Ra2Mg4Se3S3 (C2)

Ra2Mg4Se3S3 was modelled from RaMg2S3 (Immm; itself a constructed crystal) by replacing 50% of the S by Se in an ordered pattern.

HSE06: hybrid DFT (our DFT code), gave the structure
r2SCAN: meta-GGA DFT (our DFT code), relaxed for itself
PET-MAD-S 1.6: machine-learned potential, relaxed for itself

Computing times, on virtual CPUs of a shared Intel Xeon server
Method | k-points | One run
HSE06 (our DFT code) | 2×2×2 | 4.8 min on 1 CPU
r2SCAN (our DFT code) | 4×4×4 | 2.9 min on 2 CPUs
SCAN (VASP) | 4×4×4 | not given
MVS (VASP) | 4×4×4 | not given
revM06 (VASP) | 3×2×3 | not given
PET-MAD-S 1.6 | n/a | under 1 s on 1 CPU
One run is the wall time to compute the 12-atom cell from scratch, at fixed geometry with those k-points, plus any analysis of its bands, orbitals and charges, which differs between methods. Semilocal runs correct the energies, forces and stresses of HSE06 (our DFT code) for a coarse k-mesh, and a single run's time leaves them out.

Spin-orbit coupling is left out of the properties listed below, though the crystal holds Ra. The formation energy's elemental references include the S8 molecule. The HSE06 k-mesh is coarse, which can put its gap about 0.1 eV off.

The crystal is monoclinic (C2). Its primitive cell in fractional coordinates:
a, b, c = 6.839, 6.839, 7.525 Å; α, β, γ = 84.03°, 117.03°, 103.24°
Mg 0.2011 0.4936 0.3917
Mg 0.6907 0.0064 0.3917
Mg 0.312 0.0062 0.6144
Mg 0.8024 0.4938 0.6144
Se 0 0.4958 0.001
Se 0.501 0.0042 0.001
Se 0.951 0.75 0.4019
S 0.5473 0.75 0.5945
S 0.0468 0.25 0.5936
S 0.4545 0.25 0.4091
Ra 0.999 0.9976 0.9933
Ra 0.4943 0.5024 0.9933

Property | HSE06 | r2SCAN | PET-MAD-S 1.6
Band gap (eV) | 2.83 | 2.43 | n/a
Formation energy (eV/atom) | −1.702 | −1.803 | −1.832
Volume per atom (Å³) | 25.43 | 25.57 | 25.81
Bulk modulus (GPa) | n/a | n/a | 50
Harmonic-mean electron mass (m_e) | n/a | 0.425 | n/a
Harmonic-mean hole mass (m_e) | n/a | 0.47 | n/a

In HSE06 the gap is indirect. revM06 typically makes a semiconductor's gap 1.3 eV too wide. The hybrid revM06 in the program VASP disagrees on the band gap, giving 4.26 eV.

At 0 K, HSE06 finds no imaginary vibration at the zone centre.